Relaxed structures from a DFT study of F on O's site in amorphous Ga-Zn oxide (Ga:Zn = 1:1)

They can include metastable forms and reference structures, such as a clean host or a free molecule. Learned potentials proposed many of the starting structures, and made any amorphous part.

A periodic cell (FGa36O89Zn36, charge +1), relaxed in r2SCAN:
162
Lattice="12.613 0 0 0 12.613 0 0 0 12.613" pbc="T T T"
O 4.473 8.768 0.024
O 12.052 10.602 0.029
O 10.42 0.613 0.14
O 4.192 6.069 0.137
O 2.536 10.505 0.195
Zn 6.133 6.737 0.493
O 12.605 7.456 0.52
O 8.694 10.874 0.617
O 6.631 1.072 0.72
Zn 6.927 2.969 0.747
O 0.98 3.143 1.114
Zn 9.092 5.204 1.132
O 6.914 8.509 1.058
O 3.979 0.095 1.207
Zn 3.845 2.066 1.189
O 11.133 5.11 1.312
Zn 8.897 8.668 1.309
Zn 0.202 1.364 1.401
Zn 9.495 1.762 1.446
Ga 3.443 9.423 1.439
O 8.572 3.426 1.46
Ga 12.11 11.013 1.793
O 0.853 12.266 1.83
F 5.327 3.325 1.902
Ga 3.692 6.379 1.868
Ga 5.718 12.575 1.922
Ga 0.447 7.843 2.227
O 2.474 7.843 2.303
O 11.288 2.031 2.401
O 5.529 6.362 2.437
O 8.691 6.677 2.384
Ga 8.824 11.425 2.393
Ga 1.934 3.595 2.611
Ga 11.487 3.828 2.591
Zn 2.584 12.358 2.581
O 6.865 11.412 2.712
O 3.201 4.893 2.759
O 0.015 9.535 2.832
O 10.732 11.607 2.792
O 8.798 0.645 2.922
O 2.863 2.014 2.886
Zn 6.539 9.524 2.865
O 4.535 9.669 2.884
O 8.803 9.598 3.02
Ga 7.142 6.763 3.44
Zn 5.151 4.544 3.495
Zn 10.374 6.38 3.495
O 12.344 6.739 3.527
O 5.375 0.921 3.579
O 0.454 4.006 3.62
Zn 10.704 0.673 3.766
O 10.252 4.407 3.885
Zn 7.255 0.815 4.085
O 2.815 11.372 4.181
Ga 3.974 1.78 4.446
O 6.922 8.307 4.417
O 6.87 5.24 4.473
Zn 2.309 7.824 4.504
Zn 8.45 4.047 4.596
Ga 12.255 10.124 4.625
Ga 4.162 10.26 4.636
Ga 0.514 5.51 4.717
Ga 8.959 8.992 4.763
O 4.571 3.489 5.029
O 9.542 7.239 4.997
O 12.566 11.879 5.104
O 7.751 2.402 5.234
O 2.18 6.045 5.157
O 10.558 9.942 5.236
O 0.833 8.915 5.385
O 10.519 1.648 5.483
O 2.679 1.293 5.569
Zn 1.787 12.246 5.62
Zn 10.831 3.553 5.683
O 3.501 8.81 5.703
O 5.563 10.629 5.728
O 7.772 12.417 5.732
Zn 3.304 4.731 6.057
O 12.189 4.845 6.132
Zn 6.107 2.757 6.256
Ga 8.877 1.154 6.367
Zn 6.396 5.716 6.355
Zn 6.552 8.967 6.399
Zn 11.744 0.346 6.524
O 9.273 4.602 6.5
O 8.37 9.623 6.452
Ga 9.285 6.457 6.633
Ga 6.206 12.095 6.63
Ga 1.945 9.398 6.742
O 5.318 1.121 6.832
Ga 9.886 10.564 6.867
O 7.602 6.989 7.134
O 4.548 5.862 7.195
O 2.104 11.1 7.278
O 10.019 12.327 7.339
Zn 2.303 1.803 7.382
O 2.456 3.726 7.434
O 0.461 1.188 7.505
O 6.524 4.148 7.514
Zn 4.036 7.696 7.551
O 10.776 6.793 7.74
Ga 11.934 5.347 7.864
O 8.537 1.855 8.021
Zn 8.387 3.759 8.083
O 5.614 8.654 8.127
O 11.029 9.872 8.141
O 2.233 8.269 8.15
O 6.011 11.913 8.49
Ga 4.954 0.917 8.715
O 11.271 3.852 8.708
Ga 5.094 4.734 8.696
O 3.13 0.658 8.779
O 0.825 5.838 8.813
Zn 12.373 2.16 8.927
Ga 10.705 8.244 8.906
Zn 7.062 7.513 8.992
Ga 2.382 11.627 9.045
Ga 1.998 4.361 9.052
Zn 9.277 0.574 9.219
O 4.856 2.874 9.164
Zn 5.536 10.234 9.305
Ga 1.136 7.562 9.46
Zn 11.684 11.232 9.513
O 9.02 7.855 9.632
O 6.218 5.849 9.747
O 11.179 0.734 9.798
O 3.483 5.077 9.907
O 1.209 3.02 10.011
O 8.751 4.284 9.973
O 12.159 8.263 10.065
O 0.916 11.302 10.093
O 3.725 10.742 10.155
Ga 10.558 4.188 10.39
O 6.797 9.293 10.633
O 10.084 10.789 10.556
O 5.13 0.809 10.796
Zn 8.736 9.457 10.795
O 8.274 0.179 10.882
Ga 7.226 4.807 10.866
O 2.288 7.586 10.887
Ga 4.703 2.664 10.966
O 10.988 5.821 11.152
Zn 3.091 9.255 11.243
Zn 9.337 6.816 11.324
Ga 11.508 1.372 11.485
Ga 2.911 5.94 11.456
O 11.358 3.164 11.639
Ga 6.67 0.217 11.686
O 6.203 3.512 11.657
Ga 1.407 3.03 11.867
Zn 3.98 11.826 11.946
O 0.659 1.107 12.029
O 1.311 5.062 11.957
Zn 11.694 8.846 11.954
Zn 0.982 11.663 12.042
Ga 9.544 11.827 11.958
O 3.302 2.79 12.126
O 7.787 5.915 12.268
O 9.792 8.409 12.284
Ga 6.163 9.539 12.344
O 5.832 11.325 12.434
Ga 12.245 5.707 12.528

A periodic cell (FGa36O89Zn36, charge +1), relaxed in HSE06:
162
Lattice="12.613 0 0 0 12.613 0 0 0 12.613" pbc="T T T"
O 4.475 8.778 0.022
O 10.417 0.614 0.127
O 4.181 6.088 0.137
O 12.068 10.577 0.054
O 2.543 10.505 0.209
Zn 6.135 6.736 0.497
O 12.607 7.443 0.534
O 8.692 10.88 0.612
O 6.616 1.072 0.71
Zn 6.92 2.965 0.736
O 0.999 3.134 1.11
Zn 9.092 5.198 1.136
O 6.906 8.514 1.052
O 3.987 0.091 1.217
Zn 3.843 2.058 1.188
O 11.137 5.102 1.317
Zn 8.883 8.669 1.306
Zn 0.198 1.365 1.394
Zn 9.498 1.763 1.439
O 8.571 3.42 1.427
Ga 3.449 9.414 1.44
Ga 12.114 11.008 1.809
O 0.844 12.269 1.841
F 5.329 3.328 1.899
Ga 3.691 6.379 1.868
Ga 5.722 12.589 1.931
Ga 0.45 7.845 2.232
O 2.476 7.842 2.299
O 11.287 2.038 2.396
O 5.526 6.365 2.437
O 8.684 6.669 2.389
Ga 8.823 11.423 2.385
Ga 1.935 3.597 2.608
Ga 11.483 3.828 2.597
Zn 2.579 12.357 2.579
O 3.199 4.893 2.746
O 6.862 11.415 2.701
O 0.019 9.531 2.846
O 10.727 11.608 2.786
O 8.791 0.639 2.909
O 2.867 2.023 2.888
Zn 6.536 9.528 2.862
O 4.529 9.662 2.888
O 8.805 9.602 3.019
Ga 7.139 6.763 3.441
Zn 5.148 4.544 3.493
Zn 10.373 6.375 3.503
O 12.351 6.738 3.527
O 5.381 0.932 3.581
O 0.455 4.01 3.609
Zn 10.687 0.681 3.75
O 10.249 4.402 3.887
Zn 7.262 0.815 4.093
O 2.823 11.368 4.176
Ga 3.974 1.786 4.443
O 6.925 8.307 4.407
O 6.863 5.248 4.476
Zn 2.307 7.817 4.525
Zn 8.443 4.056 4.617
Ga 12.263 10.112 4.64
Ga 4.162 10.258 4.635
Ga 0.514 5.506 4.712
Ga 8.964 8.992 4.756
O 4.569 3.488 5.028
O 9.545 7.244 4.998
O 2.181 6.028 5.141
O 12.577 11.859 5.118
O 7.754 2.401 5.239
O 10.566 9.931 5.237
O 0.838 8.909 5.403
O 10.511 1.646 5.475
O 2.694 1.279 5.568
Zn 1.799 12.233 5.62
Zn 10.833 3.553 5.684
O 3.501 8.815 5.706
O 5.553 10.642 5.726
O 7.76 12.427 5.745
Zn 3.303 4.729 6.071
O 12.192 4.851 6.128
Zn 6.107 2.756 6.257
Ga 8.88 1.151 6.369
Zn 6.402 5.716 6.368
Zn 6.556 8.992 6.392
O 8.375 9.632 6.433
Zn 11.745 0.352 6.509
O 9.277 4.609 6.5
Ga 9.294 6.461 6.629
Ga 6.195 12.103 6.634
O 5.32 1.126 6.846
Ga 1.954 9.395 6.751
Ga 9.891 10.56 6.859
O 7.617 6.986 7.132
O 4.55 5.859 7.205
O 2.104 11.091 7.29
O 10.02 12.32 7.326
Zn 2.292 1.805 7.372
O 2.453 3.73 7.446
O 0.444 1.223 7.486
O 6.524 4.145 7.518
Zn 4.041 7.694 7.566
O 10.782 6.795 7.735
Ga 11.94 5.352 7.858
O 8.555 1.858 8.016
Zn 8.387 3.757 8.085
O 5.623 8.656 8.119
O 11.013 9.871 8.145
O 2.233 8.26 8.15
O 5.997 11.913 8.487
Ga 4.944 0.917 8.718
O 11.275 3.87 8.711
Ga 5.096 4.733 8.699
O 3.126 0.654 8.775
O 0.828 5.837 8.81
Zn 12.369 2.167 8.93
Ga 10.709 8.241 8.902
Zn 7.068 7.51 8.981
Ga 2 4.361 9.061
Ga 2.384 11.626 9.05
Zn 9.278 0.577 9.22
O 4.848 2.881 9.165
Zn 5.539 10.233 9.306
Ga 1.136 7.556 9.458
Zn 11.68 11.232 9.515
O 9.03 7.857 9.63
O 6.223 5.844 9.743
O 11.178 0.74 9.798
O 3.479 5.081 9.914
O 1.205 3.028 10.02
O 8.753 4.293 9.974
O 12.161 8.258 10.057
O 0.916 11.306 10.092
O 3.719 10.736 10.156
Ga 10.559 4.195 10.388
O 6.803 9.3 10.635
O 10.082 10.8 10.565
O 5.136 0.819 10.784
Zn 8.746 9.454 10.797
O 8.264 0.183 10.882
Ga 7.23 4.809 10.863
O 2.285 7.584 10.883
Ga 4.708 2.666 10.961
O 10.987 5.815 11.167
Zn 9.34 6.818 11.318
Zn 3.085 9.253 11.253
Ga 11.505 1.376 11.481
Ga 2.903 5.941 11.459
O 11.343 3.16 11.628
O 6.204 3.516 11.645
Ga 6.661 0.219 11.68
Ga 1.417 3.024 11.867
O 0.649 1.105 12.029
O 1.311 5.06 11.966
Zn 11.694 8.83 11.963
Zn 0.964 11.652 12.041
Zn 3.983 11.809 11.958
Ga 9.53 11.838 11.954
O 3.308 2.777 12.12
O 7.788 5.915 12.262
O 9.79 8.406 12.286
Ga 6.163 9.542 12.337
O 5.834 11.325 12.415
Ga 12.246 5.699 12.536

A periodic cell (FGa36O89Zn36, charge -1), relaxed in r2SCAN:
162
Lattice="12.613 0 0 0 12.613 0 0 0 12.613" pbc="T T T"
O 12.069 10.589 0.037
O 10.373 0.625 0.103
O 4.102 6.027 0.301
O 2.559 10.496 0.304
Zn 6.026 6.637 0.642
O 12.507 7.474 0.581
O 8.585 10.917 0.576
O 6.552 1.123 0.724
Zn 6.788 3.068 0.864
O 0.878 3.151 1.054
O 6.874 8.465 1.079
O 3.912 0.127 1.187
Zn 3.624 2.079 1.185
O 8.58 3.408 1.226
Zn 8.838 5.268 1.246
O 11.095 5.082 1.304
Zn 8.897 8.644 1.325
Zn 9.473 1.776 1.418
Ga 3.448 9.163 1.404
Zn 0.276 1.382 1.489
Ga 12.037 11.018 1.808
Ga 5.647 0.035 1.935
F 5.122 3.349 1.898
Ga 3.17 5.953 1.931
O 0.778 12.259 1.933
O 6.696 5.581 2.112
O 2.34 7.793 2.115
Ga 0.455 7.901 2.279
Zn 2.569 11.876 2.322
O 11.255 2.028 2.398
Ga 1.874 3.96 2.402
O 9.001 6.87 2.391
Ga 8.718 11.462 2.361
Ga 11.451 3.833 2.582
O 6.754 11.421 2.687
O 10.621 11.666 2.705
O 8.698 0.685 2.898
O 2.767 2.377 2.865
O 4.503 9.547 2.872
Zn 6.509 9.494 2.851
O 12.53 9.566 2.883
O 8.72 9.659 3.007
O 4.401 6.339 3.249
Ga 7.411 6.7 3.435
Zn 5.457 4.694 3.486
Zn 10.498 6.415 3.54
O 5.306 0.984 3.555
O 0.424 4.061 3.582
O 12.389 6.772 3.568
Zn 10.625 0.689 3.735
O 10.236 4.417 3.911
Zn 7.18 0.852 4.093
O 2.779 11.27 4.098
Ga 3.875 1.928 4.301
Zn 3.313 7.298 4.44
O 6.947 8.249 4.375
Ga 4.125 10.191 4.609
Zn 8.491 4.055 4.725
O 7.038 5.344 4.682
Ga 0.548 5.542 4.724
Ga 8.912 9.017 4.743
Ga 12.217 10.094 4.708
O 4.649 3.545 4.945
O 9.544 7.268 5.026
O 12.559 11.875 5.099
O 2.238 5.902 5.182
O 10.455 10.057 5.186
O 7.731 2.404 5.255
O 2.736 1.259 5.515
O 10.483 1.646 5.467
Zn 1.808 12.222 5.514
O 0.549 8.847 5.607
Zn 10.882 3.542 5.672
O 3.481 8.729 5.673
O 5.513 10.602 5.717
O 7.71 12.424 5.725
Zn 3.376 4.631 6.064
O 12.222 4.839 6.136
Zn 6.065 2.77 6.246
Ga 8.842 1.146 6.367
Zn 6.525 8.941 6.405
O 8.312 9.64 6.445
Zn 11.727 0.339 6.488
Zn 6.404 5.764 6.46
O 9.331 4.606 6.573
Ga 6.144 12.085 6.627
Ga 9.293 6.469 6.653
Ga 1.892 9.29 6.66
O 5.325 1.137 6.887
Ga 9.831 10.574 6.861
O 4.546 5.856 7.245
O 7.638 7.02 7.218
O 2.177 11.019 7.182
Zn 2.298 1.756 7.325
O 9.99 12.337 7.326
O 0.427 1.24 7.446
O 2.529 3.671 7.461
O 6.525 4.129 7.54
O 10.801 6.798 7.745
Zn 4.014 7.669 7.669
Ga 11.942 5.341 7.863
O 8.531 1.848 8.024
Zn 8.392 3.75 8.117
O 5.603 8.64 8.146
O 10.973 9.887 8.138
O 2.243 8.285 8.181
O 5.968 11.888 8.49
O 3.103 0.606 8.734
Ga 4.923 0.916 8.743
O 11.274 3.861 8.721
Ga 5.111 4.716 8.737
O 0.855 5.825 8.792
Zn 12.368 2.168 8.913
Ga 10.721 8.247 8.901
Ga 2.38 11.555 8.956
Ga 2.035 4.35 9.052
Zn 7.075 7.531 9.067
Zn 9.276 0.573 9.223
O 4.829 2.873 9.197
Zn 5.534 10.222 9.327
Ga 1.143 7.542 9.47
Zn 11.66 11.238 9.494
O 9.054 7.87 9.642
O 11.187 0.732 9.785
O 6.248 5.829 9.756
O 3.488 5.097 9.945
O 1.232 2.994 9.967
O 8.762 4.196 10.02
O 0.91 11.258 10.028
O 12.174 8.276 10.06
O 3.697 10.726 10.147
Ga 10.576 4.181 10.42
O 10.029 10.873 10.52
O 6.812 9.275 10.62
O 5.073 0.822 10.804
Zn 8.755 9.47 10.791
O 8.202 0.236 10.865
Ga 7.252 4.8 10.911
O 2.283 7.576 10.912
Ga 4.659 2.688 11.004
O 11.002 5.822 11.146
Zn 3.087 9.25 11.231
Zn 9.368 6.836 11.356
Ga 11.535 1.32 11.495
Ga 2.911 5.932 11.519
O 11.518 3.132 11.564
Ga 6.616 0.249 11.708
O 6.144 3.558 11.69
Ga 1.281 3.069 11.825
O 1.26 5.094 11.92
Zn 3.955 11.8 11.947
Ga 9.451 11.873 11.934
Zn 11.701 8.827 11.977
Zn 0.962 11.625 11.983
O 0.666 1.022 12.051
O 3.206 2.81 12.094
O 7.821 5.992 12.199
O 9.779 8.484 12.267
Ga 6.184 9.513 12.345
O 5.804 11.306 12.377
O 4.49 8.725 12.542
Ga 12.207 5.727 12.582

A periodic cell (FGa36O89Zn36, charge -1), relaxed in HSE06:
162
Lattice="12.613 0 0 0 12.613 0 0 0 12.613" pbc="T T T"
O 10.364 0.638 0.088
O 12.076 10.567 0.054
O 4.091 6.038 0.299
O 2.566 10.491 0.309
Zn 6.019 6.645 0.649
O 12.511 7.461 0.59
O 8.583 10.928 0.567
O 6.535 1.117 0.711
Zn 6.784 3.054 0.842
O 0.898 3.133 1.05
O 6.869 8.475 1.071
O 3.918 0.124 1.199
Zn 3.633 2.079 1.188
O 8.563 3.407 1.245
O 11.106 5.073 1.311
Zn 8.799 5.268 1.257
Zn 8.888 8.634 1.328
Zn 9.47 1.782 1.415
Ga 3.452 9.159 1.406
Zn 0.254 1.376 1.476
Ga 12.041 11.009 1.819
Ga 5.649 0.045 1.944
F 5.134 3.359 1.899
Ga 3.163 5.957 1.925
O 0.773 12.256 1.926
O 6.698 5.606 2.121
O 2.338 7.797 2.112
Ga 0.455 7.897 2.283
Ga 8.718 11.458 2.348
Zn 2.561 11.891 2.331
O 11.249 2.034 2.393
Ga 1.868 3.953 2.403
O 9.003 6.868 2.399
Ga 11.445 3.833 2.59
O 6.752 11.422 2.674
O 10.619 11.666 2.695
Zn 6.508 9.497 2.845
O 8.693 0.675 2.888
O 2.782 2.388 2.869
O 4.498 9.544 2.874
O 12.534 9.56 2.892
O 8.723 9.664 3.006
O 4.388 6.337 3.244
Ga 7.419 6.707 3.447
Zn 5.454 4.706 3.491
Zn 10.499 6.408 3.546
O 5.315 0.995 3.556
O 0.419 4.056 3.579
O 12.394 6.767 3.569
Zn 10.609 0.694 3.72
O 10.235 4.412 3.917
Zn 7.19 0.851 4.101
O 2.791 11.271 4.098
Ga 3.881 1.933 4.306
Zn 3.297 7.295 4.436
O 6.954 8.256 4.368
Ga 4.125 10.188 4.607
Zn 8.486 4.059 4.739
O 7.036 5.35 4.683
Ga 0.549 5.535 4.719
Ga 8.918 9.018 4.737
Ga 12.226 10.086 4.717
O 4.651 3.544 4.953
O 9.54 7.269 5.025
O 12.571 11.86 5.109
O 2.238 5.888 5.171
O 10.466 10.042 5.189
O 7.736 2.401 5.26
O 2.744 1.254 5.512
O 10.477 1.643 5.459
Zn 1.821 12.211 5.519
O 0.558 8.849 5.618
Zn 10.885 3.544 5.673
O 3.482 8.73 5.665
O 5.504 10.615 5.715
O 7.7 12.432 5.738
Zn 3.374 4.631 6.075
O 12.226 4.844 6.134
Zn 6.069 2.768 6.25
Ga 8.847 1.142 6.368
Zn 6.53 8.97 6.401
O 8.32 9.647 6.43
Zn 11.731 0.348 6.471
Zn 6.42 5.758 6.475
O 9.336 4.611 6.574
Ga 6.135 12.093 6.631
Ga 9.302 6.471 6.651
Ga 1.903 9.284 6.665
O 5.327 1.139 6.897
Ga 9.839 10.57 6.854
O 7.653 7.015 7.221
O 2.178 11.007 7.195
Zn 2.286 1.761 7.316
O 4.553 5.849 7.252
O 9.995 12.329 7.314
O 0.412 1.269 7.433
O 2.521 3.676 7.47
O 6.529 4.123 7.548
O 10.807 6.8 7.74
Zn 4.023 7.663 7.678
Ga 11.949 5.347 7.858
O 8.55 1.847 8.02
Zn 8.398 3.746 8.119
O 5.61 8.642 8.137
O 10.96 9.884 8.142
O 2.246 8.269 8.175
O 5.955 11.887 8.486
O 3.098 0.601 8.727
Ga 4.912 0.914 8.744
O 11.279 3.879 8.724
Ga 5.114 4.714 8.739
O 0.856 5.822 8.793
Zn 12.364 2.176 8.916
Ga 10.726 8.244 8.899
Ga 2.38 11.552 8.961
Ga 2.036 4.35 9.059
Zn 7.081 7.531 9.06
Zn 9.275 0.572 9.224
O 4.818 2.879 9.194
Zn 5.532 10.221 9.327
Ga 1.145 7.536 9.466
Zn 11.654 11.239 9.492
O 9.065 7.872 9.645
O 11.184 0.741 9.785
O 6.25 5.826 9.752
O 1.229 3.001 9.978
O 8.766 4.207 10.021
O 3.483 5.098 9.95
O 0.907 11.264 10.026
O 12.178 8.272 10.052
O 3.689 10.717 10.148
Ga 10.579 4.194 10.417
O 10.023 10.888 10.524
O 6.817 9.276 10.618
O 5.081 0.831 10.788
Zn 8.765 9.468 10.795
O 8.193 0.242 10.865
Ga 7.254 4.803 10.904
O 2.281 7.572 10.905
Ga 4.663 2.688 10.996
O 11.005 5.822 11.159
Zn 3.079 9.246 11.243
Zn 9.371 6.837 11.356
Ga 11.527 1.333 11.488
Ga 2.904 5.932 11.519
O 11.505 3.137 11.556
Ga 6.606 0.247 11.698
O 6.149 3.557 11.673
Ga 1.298 3.065 11.829
O 1.264 5.09 11.934
Ga 9.442 11.887 11.929
O 0.649 1.02 12.047
Zn 11.702 8.809 11.986
Zn 0.935 11.623 11.98
Zn 3.955 11.778 11.966
O 3.217 2.797 12.09
O 7.82 5.988 12.193
O 9.778 8.482 12.271
Ga 6.183 9.513 12.334
O 5.806 11.302 12.351
O 4.492 8.73 12.544
Ga 12.208 5.715 12.59

A periodic cell (Ga36O90Zn36), relaxed in r2SCAN:
162
Lattice="12.613 0 0 0 12.613 0 0 0 12.613" pbc="T T T"
O 4.522 8.727 0.047
O 12.026 10.609 0.038
O 10.357 0.662 0.119
O 2.579 10.492 0.21
Zn 6.129 6.939 0.388
O 12.581 7.465 0.53
O 8.635 10.934 0.616
O 6.587 1.143 0.74
Zn 6.782 3.076 0.82
O 0.876 3.122 1.099
Zn 9.081 5.238 1.118
O 6.975 8.614 1.054
O 3.933 0.148 1.222
Zn 3.891 2.127 1.272
O 11.122 5.095 1.284
Zn 8.941 8.687 1.338
Zn 0.174 1.332 1.422
Zn 9.423 1.817 1.418
O 8.501 3.476 1.434
Ga 3.423 9.286 1.488
Ga 4.357 5.263 1.656
Ga 12.015 11.014 1.812
O 5.189 3.57 1.889
O 0.798 12.228 1.875
Ga 5.684 12.591 1.898
Ga 0.424 7.899 2.244
O 5.773 6.311 2.254
O 11.23 2.044 2.371
O 8.773 6.722 2.382
O 2.251 8.19 2.442
Ga 8.769 11.476 2.392
O 2.789 5.16 2.476
Zn 2.56 12.27 2.54
Ga 1.861 3.635 2.568
Ga 11.486 3.833 2.572
O 6.818 11.467 2.767
O 10.648 11.699 2.765
O 8.718 0.712 2.91
O 2.785 2.065 2.909
Zn 6.559 9.525 2.88
O 12.314 9.505 2.85
O 4.584 9.666 2.878
O 8.761 9.645 3.039
Ga 7.18 6.705 3.389
O 5.345 1.063 3.524
Zn 10.41 6.394 3.501
O 12.345 6.714 3.505
Zn 10.607 0.746 3.74
Zn 5.764 3.893 3.686
O 0.411 3.963 3.661
O 10.277 4.407 3.899
Zn 7.188 0.769 4.099
O 2.857 11.377 4.179
Ga 3.873 1.763 4.448
Zn 2.405 7.771 4.355
O 6.947 8.24 4.41
O 6.972 5.197 4.501
Ga 4.165 10.209 4.62
Zn 8.561 4.003 4.686
Ga 0.546 5.521 4.688
Ga 12.213 10.068 4.657
Ga 8.932 8.981 4.769
O 9.575 7.247 5.015
O 4.567 3.416 5.103
O 12.56 11.818 5.135
O 7.668 2.413 5.225
O 2.198 6.048 5.177
O 10.506 9.958 5.259
O 0.812 8.863 5.357
O 10.477 1.661 5.481
O 2.641 1.231 5.603
Zn 1.782 12.168 5.624
Zn 10.934 3.538 5.684
O 3.501 8.759 5.684
O 5.553 10.591 5.739
O 7.726 12.421 5.749
Zn 3.307 4.728 6.044
O 12.224 4.873 6.133
Ga 8.851 1.144 6.373
Zn 6.09 2.682 6.398
Zn 6.409 5.683 6.368
Zn 6.533 8.918 6.39
Zn 11.723 0.314 6.498
O 9.329 4.584 6.533
O 8.329 9.618 6.466
Ga 9.316 6.445 6.632
Ga 1.93 9.317 6.7
Ga 6.179 12.044 6.669
O 5.273 1.057 6.875
Ga 9.845 10.556 6.89
O 7.626 6.955 7.13
O 4.569 5.835 7.19
O 2.088 11.02 7.276
O 9.984 12.329 7.331
Zn 2.257 1.782 7.396
O 2.446 3.708 7.421
O 0.39 1.246 7.463
Zn 4.036 7.668 7.533
O 6.544 4.129 7.55
O 10.788 6.795 7.758
Ga 11.954 5.353 7.865
O 8.504 1.853 8.019
Zn 8.422 3.764 8.116
O 5.623 8.612 8.137
O 2.24 8.235 8.151
O 10.996 9.88 8.164
O 5.988 11.878 8.525
O 11.273 3.865 8.71
Ga 5.09 4.721 8.713
O 3.076 0.601 8.776
Ga 4.897 0.871 8.754
O 0.832 5.823 8.837
Zn 12.354 2.165 8.941
Ga 10.716 8.242 8.922
Ga 2.002 4.337 9.046
Zn 7.087 7.478 8.977
Ga 2.365 11.549 9.042
Zn 9.26 0.57 9.221
O 4.809 2.85 9.157
Zn 5.526 10.189 9.323
Ga 1.163 7.543 9.485
Zn 11.664 11.23 9.545
O 9.021 7.872 9.64
O 6.236 5.837 9.739
O 11.163 0.735 9.797
O 3.483 5.069 9.881
O 1.231 2.983 10.006
O 8.769 4.282 9.996
O 12.181 8.268 10.069
O 0.898 11.266 10.102
O 3.719 10.704 10.16
Ga 10.579 4.206 10.402
O 10.012 10.864 10.534
O 6.789 9.35 10.674
O 5.053 0.812 10.81
Zn 8.73 9.471 10.81
O 8.205 0.239 10.875
Ga 7.231 4.81 10.886
O 2.323 7.558 10.911
Ga 4.656 2.688 10.971
O 11.012 5.836 11.155
Zn 9.363 6.835 11.337
Zn 3.125 9.228 11.287
Ga 11.511 1.357 11.491
Ga 2.947 5.906 11.477
O 11.422 3.158 11.603
O 6.229 3.455 11.598
Ga 6.617 0.305 11.702
Ga 1.372 3.025 11.874
O 1.321 5.053 11.934
Ga 9.465 11.884 11.947
O 0.648 1.056 12.043
Zn 11.715 8.837 11.974
Zn 3.932 11.831 11.976
Zn 0.988 11.617 12.064
O 3.28 2.822 12.166
O 7.812 5.962 12.236
O 9.795 8.455 12.281
Ga 6.171 9.636 12.382
Ga 12.273 5.719 12.545
O 5.798 11.405 12.498
O 4.42 5.887 12.551
